Relaxed crystal structures

Tb3Ga8 (Immm), relaxed in r2SCAN:
{"group": "Immm", "cell": {"a": 4.162, "b": 4.209, "c": 24.946}, "sites": [["Tb", "2a", 0, 0, 0], ["Tb", "4j", 0.5, 0, 0.3558], ["Ga", "4i", 0, 0, 0.2505], ["Ga", "4i", 0, 0, 0.4518], ["Ga", "4j", 0.5, 0, 0.0945], ["Ga", "4j", 0.5, 0, 0.1906]]}

Tb3Ga8 (C2/m), relaxed in r2SCAN:
{"group": "I2/m", "cell": {"a": 4.168, "b": 4.206, "c": 24.937, "beta": 90.13}, "sites": [["Tb", "2a", 0, 0, 0], ["Tb", "4i", 0.4958, 0, 0.3557], ["Ga", "4i", 0.0116, 0, 0.2505], ["Ga", "4i", -0.0265, 0, 0.4519], ["Ga", "4i", 0.4776, 0, 0.0944], ["Ga", "4i", 0.5145, 0, 0.1905]]}

Ag6Zn7 (R-3m), relaxed in r2SCAN:
{"group": "R-3m", "cell": {"a": 5.067, "c": 27.039}, "sites": [["Ag", "6c", 0, 0, 0.1668], ["Ag", "6c", 0, 0, 0.3456], ["Ag", "6c", 0, 0, 0.4507], ["Zn", "3a", 0, 0, 0], ["Zn", "18h", 0.1654, 0.8346, 0.7445]]}

Ag6Zn7 (I4/mmm), relaxed in r2SCAN:
{"group": "I4/mmm", "cell": {"a": 3.163, "c": 39.949}, "sites": [["Zn", "2a", 0, 0, 0], ["Zn", "4e", 0, 0, 0.0776], ["Zn", "4e", 0, 0, 0.1546], ["Zn", "4e", 0, 0, 0.2322], ["Ag", "4e", 0, 0, 0.4613], ["Ag", "4e", 0, 0, 0.3838], ["Ag", "4e", 0, 0, 0.3064]]}

Ag6Zn7 (I4/mmm), relaxed in PBEsol:
{"group": "I4/mmm", "cell": {"a": 3.143, "c": 39.594}, "sites": [["Zn", "2a", 0, 0, 0], ["Zn", "4e", 0, 0, 0.0776], ["Zn", "4e", 0, 0, 0.1546], ["Zn", "4e", 0, 0, 0.2321], ["Ag", "4e", 0, 0, 0.4613], ["Ag", "4e", 0, 0, 0.3838], ["Ag", "4e", 0, 0, 0.3063]]}
